Relaxed surfaces of Er3CuGeS7 (P63)

Miller indices refer to the conventional cell with roughly a = 9.8 Å, c = 5.9 Å. A slab's termination, or an adsorbate's site, needn't be the most stable one. Unless it was free, the lattice is the bulk crystal's, which may come from another functional.

A (10-11) slab (6 Cu, 18 Er, 6 Ge and 42 S atoms), relaxed in r2SCAN+rVV10 with the first 29 atoms held:
72
Lattice="9.6775 0 0 4.8388 10.209 0 0 0 29.9451" pbc="T T F"
Er 10.054 2.519 12.237
S 11.459 7.898 12.426
S 7.663 7.566 12.657
S 4.839 9.934 12.734
Cu 9.678 6.925 13.299
S 4.839 3.683 13.531
Er 2.795 5.687 13.584
Er 7.259 5.151 13.957
S 4.605 0.087 14.308
S 8.069 2.257 14.254
Er 12.096 9.822 14.258
S 9.911 5.033 14.418
S 1.852 1.911 14.495
S 5.082 6.862 14.602
Er 6.882 9.287 14.631
Ge 9.678 1.801 15.718
Cu 9.678 8.589 15.692
Er 4.462 2.245 15.978
S 11.692 7.763 16.07
S 14.273 9.832 16.086
S 2.987 4.574 16.193
S 7.896 7.431 16.301
S 6.447 4.228 16.434
Ge 4.839 5.759 16.515
Er 10.054 5.848 17.023
S 6.62 1.018 17.211
S 2.824 0.686 17.442
S 9.678 3.054 17.519
Cu 4.839 0.044 18.085
S 2.247 4.54 7.895
S 7.666 4.103 8.043
Cu 9.822 4.058 8.409
S 4.779 0.435 8.582
Er 2.881 2.236 9.089
Er 7.024 1.731 9.245
S 9.506 6.919 9.439
S 12.823 9.129 9.374
S 9.848 2.014 9.461
S 6.729 8.783 9.559
Er 12.075 6.483 9.741
S 5.076 3.561 9.924
Er 7.038 5.967 9.944
Ge 4.87 8.773 10.759
Er 9.286 9.163 10.939
Cu 9.706 5.289 10.956
S 4.676 6.57 11.2
S 11.704 4.406 11.391
S 2.944 1.188 11.557
S 7.931 4.114 11.584
S 6.425 0.868 11.708
Ge 4.82 2.388 11.787
S 4.853 7.18 18.191
Er 12.511 9.128 18.435
S 9.966 8.199 18.933
Er 7.254 8.47 18.901
Er 7.345 2.879 19.047
S 8.049 5.562 19.126
S 4.686 3.467 19.374
S 11.536 5.094 19.417
Er 1.9 2.226 19.488
S 5.114 10.182 19.452
Cu 4.805 1.543 20.407
Er 4.392 5.901 20.388
S 6.857 0.758 20.642
Ge 9.65 5.202 20.688
S 9.378 3.027 21.025
S 3.148 0.267 21.061
S 12.668 7.923 21.142
S 6.333 7.416 21.291
Er 10.161 8.95 21.367
Ge 4.912 9.246 21.63
S 9.682 6.514 22.396

A (11-22) slab (10 Cu, 30 Er, 10 Ge and 70 S atoms), relaxed in r2SCAN+rVV10 with the first 48 atoms held:
120
Lattice="11.2977 0 0 0 16.7619 0 0 0 28.2856" pbc="T T F"
Er 2.759 7.202 11.964
S 8.793 7.083 12.095
S 5.495 7.585 12.074
S 2.944 0.894 12.216
Er 8.085 1.831 12.158
Er 2.438 14.931 12.157
S 10.727 0.796 12.325
Er 7.764 9.56 12.352
S 5.401 11.175 12.389
S 11.049 13.968 12.389
S 7.9 15.868 12.634
S 2.051 9.679 12.754
Ge 0.123 2.794 13.006
S 9.557 4.003 13.03
Ge 5.772 5.587 13.006
S 3.7 4.799 13.155
Er 6.336 13.752 13.212
S 0.725 6.189 13.553
Er 0.042 11.391 13.601
S 8.377 11.963 13.741
Cu 6.257 0 13.811
S 5.974 2.192 13.794
Cu 0.609 8.381 13.811
S 2.52 12.759 13.866
Er 9.912 15.583 14.461
S 4.648 15.464 14.592
S 1.35 15.966 14.571
Er 9.591 6.55 14.654
S 10.097 9.275 14.713
Er 3.94 10.212 14.655
Er 3.619 1.179 14.848
S 6.582 9.177 14.822
S 1.256 2.794 14.886
S 6.905 5.587 14.886
S 3.755 7.487 15.13
S 9.204 1.298 15.251
Ge 7.276 11.175 15.503
S 5.413 12.384 15.526
Ge 1.627 13.968 15.503
Er 2.191 5.371 15.709
S 10.853 13.18 15.652
S 7.878 14.57 16.049
Er 7.195 3.01 16.097
S 4.232 3.582 16.238
Cu 7.761 0 16.308
Cu 2.113 8.381 16.308
S 1.829 10.573 16.29
S 9.673 4.378 16.363
S 5.386 15.63 7.743
S 10.49 9.641 7.823
Cu 3.812 0.165 8.676
S 8.613 5.96 8.659
Cu 9.253 8.037 8.69
S 5.552 11.851 8.702
S 2.802 2.071 8.77
S 10.929 12.773 8.787
Er 3.863 13.894 8.825
Er 8.776 11.186 9.024
S 2.004 15.705 9.464
S 9.71 16.105 9.477
S 7.381 9.027 9.598
S 3.859 5.539 9.711
S 3.591 9.014 9.737
S 9.528 2.772 9.758
Er 6.281 6.501 9.807
Er 0.981 9.945 9.784
Er 7.053 15.717 9.81
Er 0.465 1.355 9.935
S 0.709 7.271 10.125
S 6.218 1.381 10.235
Ge 10.083 14.08 10.326
Ge 4.366 10.981 10.365
S 2.474 12.229 10.424
S 7.995 13.25 10.575
Er 10.211 5.198 10.682
Er 4.094 3.17 10.926
S 4.912 14.609 11.148
Cu 4.776 0.096 11.309
S 1.211 3.652 11.253
Cu 10.451 8.285 11.31
S 10.129 10.504 11.322
S 6.684 4.365 11.38
S 0.392 7.06 16.824
S 5.772 0.795 16.946
Er 5.759 7.12 16.93
Er 10.966 1.966 17.163
S 8.504 7.619 17.157
S 8.547 11.26 17.283
S 2.893 13.812 17.298
Er 5.526 14.823 17.291
S 2.323 0.873 17.437
Er 10.753 9.489 17.475
S 10.954 15.888 17.914
Ge 3.282 2.809 18.134
Ge 8.876 5.599 18.122
S 5.165 9.547 18.063
S 1.301 3.887 18.231
S 6.787 4.894 18.223
Er 9.326 13.79 18.168
S 3.634 6.214 18.317
S 8.722 2.144 18.736
Cu 3.437 8.374 18.743
Er 2.802 11.36 18.718
S 0.058 11.999 18.74
Cu 9.105 16.757 18.725
S 5.294 12.633 19.104
Er 1.961 15.366 19.143
Er 1.193 6.464 19.178
S 7.493 15.387 19.337
Er 6.396 1.052 19.399
Er 7.156 10.685 19.388
S 1.549 9.094 19.632
S 4.353 15.989 19.772
S 10.057 5.665 19.933
S 9.351 9.265 19.939
S 4.42 2.774 19.961
Ge 10.289 11.207 20.618
S 8.534 12.641 20.616
S 2.384 13.291 20.707
Ge 4.648 13.962 20.999

A (20-21) slab (8 Cu, 24 Er, 8 Ge and 56 S atoms), relaxed in r2SCAN+rVV10 with the first 38 atoms held:
96
Lattice="9.6775 0 0 4.8388 14.3588 0 0 0 28.9687" pbc="T T F"
S 4.605 3.736 12.018
Er 7.257 3.273 12.129
Cu 4.839 0.222 12.191
Ge 4.839 9.819 12.209
S 2.987 8.595 12.3
S 6.447 8.349 12.642
Er 2.044 2.892 12.659
Er 10.054 10.073 12.657
Ge 9.678 5.822 12.776
Er 4.462 6.328 12.873
Er 12.473 13.508 12.872
S 0.243 0.596 13.44
Er 7.259 13.127 13.402
S 4.839 11.601 13.49
S 9.434 3.892 13.849
Cu 4.839 2.588 13.892
S 9.911 13.17 13.876
S 9.678 7.604 14.057
S 6.62 5.582 14.445
S 6.853 1.936 14.523
S 8.069 10.497 14.647
S 2.824 5.346 14.773
S 3.057 1.7 14.852
S 11.53 10.251 14.989
S 4.605 8.47 15.421
Er 7.257 8.007 15.532
Ge 9.678 0.194 15.611
Cu 4.839 4.955 15.593
S 12.664 13.329 15.702
S 6.447 13.083 16.045
Er 5.215 0.447 16.06
Er 11.721 7.626 16.061
Ge 9.678 10.555 16.179
Er 7.634 3.883 16.274
Er 4.462 11.061 16.276
Er 2.42 3.502 16.804
S 9.921 5.33 16.842
S 9.678 1.976 16.892
S 8.076 0.905 7.664
S 11.784 10.789 7.721
S 7.668 10.367 7.915
S 8.233 6.541 7.97
S 1.958 0.683 8.1
Cu 9.789 10.136 8.534
S 2.72 4.029 8.594
S 9.51 13.526 8.63
S 6.167 3.522 8.925
Er 12.08 13.108 8.931
Ge 9.695 1.008 9.098
Ge 4.597 4.937 9.072
Er 7.056 12.506 9.262
Er 9.874 5.371 9.414
Er 4.209 1.616 9.492
Er 7.382 8.373 9.584
Er 12.391 9.282 9.659
S 4.723 6.97 9.791
S 5.186 10.233 10.047
S 9.95 8.543 10.329
S 4.698 13.508 10.375
S 9.629 2.805 10.508
Cu 9.72 12.268 10.464
S 6.617 0.87 11.058
S 11.708 11.565 11.202
S 8.019 5.772 11.297
S 2.797 0.626 11.457
S 7.975 11.388 11.504
S 11.531 5.529 11.609
S 5.085 3.557 17.262
Cu 4.845 7.32 17.291
S 9.602 8.688 17.36
S 9.787 12.363 17.442
S 6.685 10.206 17.634
S 6.92 6.696 17.838
S 3.134 0.916 18.109
S 3.046 6.361 18.202
S 6.593 0.692 18.448
S 12.843 10.464 18.46
Er 7.5 12.601 18.81
Ge 9.696 5.059 19.072
Er 9 1.642 19.431
S 7.758 3.948 19.366
Er 5.28 5.307 19.381
Cu 5.17 9.88 19.408
S 1.435 3.424 19.53
Er 7.92 8.803 19.597
Ge 4.719 1.206 19.692
Er 11.376 12.368 19.719
Er 12.136 8.366 19.899
S 9.8 6.851 20.346
S 5.036 7.836 20.574
S 10.257 10.119 20.624
Cu 5.198 12.146 20.666
S 13.506 13.741 20.706
S 9.212 13.633 20.756
S 4.803 3.019 20.852
S 6.942 10.965 20.862
